Relaxed structures: Im-3m Na(110) on Fm-3m YH2(111)

11 cells of Na(110) on 12 of YH2(111), with [1-15] along [01-1]; the film is strained by +4.7% and −1.8% in the plane and −0.3% along its normal. The learned potential PET-MAD placed the film on the substrate, for up to three pairs of terminations. DFT then relaxed up to 6 Å on each side of the interface, with the rest of the substrate held and the rest of the film rigid, and the same atoms of each slab alone.

The interface (H96Na44Y48), relaxed in r2SCAN+rVV10:
188
Lattice="-5.5065 -9.5376 0 11.013 -6.3584 0 0 0 35.84" pbc="T T F"
H 5.499 -13.773 7.017
H -0.007 -10.594 7.017
H 3.664 -10.594 7.017
H 7.335 -10.594 7.017
H -1.843 -7.415 7.017
H 1.828 -7.415 7.017
H 5.499 -7.415 7.017
H 9.17 -7.415 7.017
H -0.007 -4.236 7.017
H 3.664 -4.236 7.017
H 7.335 -4.236 7.017
H 1.828 -1.057 7.017
Y 3.662 -12.721 7.946
Y 7.333 -12.721 7.946
Y -1.844 -9.542 7.946
Y 1.827 -9.542 7.946
Y 5.498 -9.542 7.946
Y 9.169 -9.542 7.946
Y -0.009 -6.363 7.946
Y 3.662 -6.363 7.946
Y 7.333 -6.363 7.946
Y 11.004 -6.363 7.946
Y 1.827 -3.184 7.946
Y 5.498 -3.184 7.946
H 1.821 -11.661 8.627
H 5.492 -11.66 8.627
H -3.685 -8.481 8.627
H -0.014 -8.481 8.627
H 3.657 -8.481 8.627
H 7.328 -8.481 8.627
H -1.85 -5.302 8.627
H 1.821 -5.302 8.627
H 5.492 -5.302 8.627
H 9.163 -5.302 8.627
H -0.014 -2.123 8.627
H 3.657 -2.123 8.627
H 3.662 -12.718 10.141
H 7.333 -12.718 10.141
H -1.844 -9.539 10.141
H 1.827 -9.539 10.141
H 5.498 -9.539 10.141
H 9.169 -9.539 10.141
H -0.009 -6.36 10.141
H 3.662 -6.36 10.141
H 7.333 -6.36 10.141
H 11.005 -6.36 10.141
H 1.827 -3.181 10.141
H 5.498 -3.181 10.141
Y 1.827 -11.66 10.913
Y 5.498 -11.66 10.913
Y -3.68 -8.481 10.913
Y -0.009 -8.481 10.913
Y 3.662 -8.481 10.913
Y 7.333 -8.481 10.913
Y -1.844 -5.302 10.913
Y 1.827 -5.302 10.913
Y 5.498 -5.302 10.913
Y 9.169 -5.302 10.913
Y -0.009 -2.123 10.913
Y 3.662 -2.122 10.913
H 5.498 -13.778 11.657
H -0.008 -10.598 11.657
H 3.663 -10.598 11.657
H 7.334 -10.598 11.657
H -1.844 -7.419 11.657
H 1.827 -7.419 11.657
H 5.498 -7.419 11.657
H 9.169 -7.419 11.657
H -0.008 -4.24 11.657
H 3.663 -4.24 11.657
H 7.334 -4.24 11.657
H 1.827 -1.061 11.657
H 1.832 -11.668 13.141
H 5.509 -11.666 13.145
H -3.668 -8.486 13.147
H -0.002 -8.488 13.144
H 3.666 -8.487 13.145
H 7.34 -8.485 13.146
H -1.834 -5.305 13.149
H 5.502 -5.31 13.146
H 9.18 -5.308 13.144
H 0.001 -2.125 13.149
H 3.667 -2.132 13.145
H 1.833 -5.308 13.15
Y 5.509 -13.786 13.891
Y -0.003 -10.611 13.884
Y 3.669 -10.611 13.884
Y 7.343 -10.606 13.893
Y -1.832 -7.426 13.891
Y 1.833 -7.428 13.89
Y 5.499 -7.429 13.89
Y 9.179 -7.424 13.891
Y 3.669 -4.252 13.894
Y 0.001 -4.243 13.892
Y 7.343 -4.249 13.885
Y 1.837 -1.07 13.894
H 1.833 -9.549 14.647
H 3.674 -12.73 14.656
H 5.505 -9.552 14.66
H -1.834 -9.546 14.66
H -3.665 -6.368 14.67
H 0.004 -6.361 14.671
H 3.665 -6.372 14.678
H 7.339 -6.374 14.655
H -1.831 -3.188 14.672
H 1.837 -3.189 14.681
H 5.504 -3.197 14.654
H 0.004 -0.01 14.67
H -0.001 -10.628 16.142
H 3.675 -10.618 16.143
H 7.349 -4.271 16.146
H 5.513 -13.783 16.155
H 7.357 -10.614 16.157
H -1.822 -7.425 16.155
H 1.842 -7.439 16.155
H 5.504 -7.448 16.157
H 9.192 -7.432 16.157
H 3.678 -4.27 16.162
H 0.024 -4.24 16.161
H 1.844 -1.064 16.163
Y 3.668 -12.731 16.836
Y 1.829 -9.572 16.823
Y -1.823 -9.544 16.848
Y 7.347 -6.4 16.841
Y 5.52 -3.215 16.833
Y 5.521 -9.564 16.852
Y -5.501 -9.535 16.866
Y -3.656 -6.373 16.868
Y 0.015 -6.365 16.867
Y 3.675 -6.394 16.88
Y -1.817 -3.193 16.87
Y 1.863 -3.18 16.881
H -1.778 -11.658 17.597
H 1.832 -11.682 17.575
H 5.495 -11.686 17.573
H -3.655 -8.495 17.571
H 0.019 -8.498 17.568
H 3.659 -8.543 17.576
H 7.348 -8.509 17.563
H -1.822 -5.309 17.559
H 1.854 -5.301 17.569
H 5.527 -5.329 17.588
H 9.153 -5.302 17.584
H 0.017 -2.115 17.575
Na 5.533 -11.899 19.965
Na -1.337 -11.629 20.013
Na 3.531 -8.886 19.951
Na -3.545 -8.582 19.99
Na 7.275 -8.637 20.02
Na 0.075 -8.281 19.989
Na 5.476 -5.568 20.001
Na -1.778 -5.258 20.015
Na 9.04 -5.309 19.967
Na 1.969 -5.129 19.971
Na 0.031 -2.026 19.993
Na 2.821 -12.296 22.648
Na 5.409 -14.897 23.041
Na 2.309 -1.689 23.007
Na 6.44 -10.864 23.102
Na 0.417 -9.785 23.108
Na 4.06 -8.157 23.132
Na -2.121 -7.201 23.076
Na 7.503 -6.792 23.086
Na -1.147 -3.173 23.102
Na 1.303 -5.834 23.155
Na 4.823 -4.243 23.151
Na 5.927 -12.936 26.057
Na -0.08 -11.78 26.057
Na 3.424 -10.335 26.057
Na -2.583 -9.179 26.057
Na 6.928 -8.89 26.057
Na 0.921 -7.734 26.057
Na 4.425 -6.289 26.057
Na -1.582 -5.133 26.057
Na 7.929 -4.844 26.057
Na 1.922 -3.688 26.057
Na -0.581 -1.087 26.057
Na 5.426 -14.955 29.003
Na 2.923 -12.354 29.003
Na 6.428 -10.909 29.003
Na 0.42 -9.753 29.003
Na 3.925 -8.308 29.003
Na -2.083 -7.152 29.003
Na 7.429 -6.863 29.003
Na 1.422 -5.707 29.003
Na 4.926 -4.262 29.003
Na -1.081 -3.106 29.003
Na 2.423 -1.661 29.003

The strained slab of Im-3m Na(110) alone (Na44), relaxed in r2SCAN+rVV10:
44
Lattice="-5.5065 -9.5376 0 11.013 -6.3584 0 0 0 22.4" pbc="T T F"
Na 5.959 -12.978 6.814
Na -0.04 -11.815 6.815
Na 3.473 -10.366 6.803
Na -2.548 -9.216 6.813
Na 6.973 -8.926 6.818
Na 0.964 -7.774 6.821
Na 4.463 -6.328 6.809
Na -1.543 -5.176 6.802
Na 7.968 -4.885 6.811
Na 1.961 -3.718 6.83
Na -0.541 -1.113 6.807
Na 5.448 -14.999 9.71
Na 2.956 -12.39 9.697
Na 6.474 -10.962 9.707
Na 0.449 -9.791 9.715
Na 3.966 -8.356 9.704
Na -2.049 -7.191 9.705
Na 7.457 -6.899 9.708
Na 1.459 -5.76 9.714
Na 4.948 -4.299 9.704
Na -1.047 -3.15 9.696
Na 2.45 -1.695 9.716
Na 5.968 -12.982 12.652
Na -0.039 -11.826 12.652
Na 3.465 -10.381 12.652
Na -2.542 -9.225 12.652
Na 6.969 -8.936 12.652
Na 0.962 -7.78 12.652
Na 4.466 -6.335 12.652
Na -1.541 -5.178 12.652
Na 7.971 -4.889 12.652
Na 1.963 -3.733 12.652
Na -0.539 -1.132 12.652
Na 5.468 -15.001 15.598
Na 2.965 -12.4 15.598
Na 6.469 -10.955 15.598
Na 0.462 -9.799 15.598
Na 3.966 -8.354 15.598
Na -2.041 -7.197 15.598
Na 7.47 -6.909 15.598
Na 1.463 -5.752 15.598
Na 4.967 -4.307 15.598
Na -1.04 -3.151 15.598
Na 2.464 -1.706 15.598
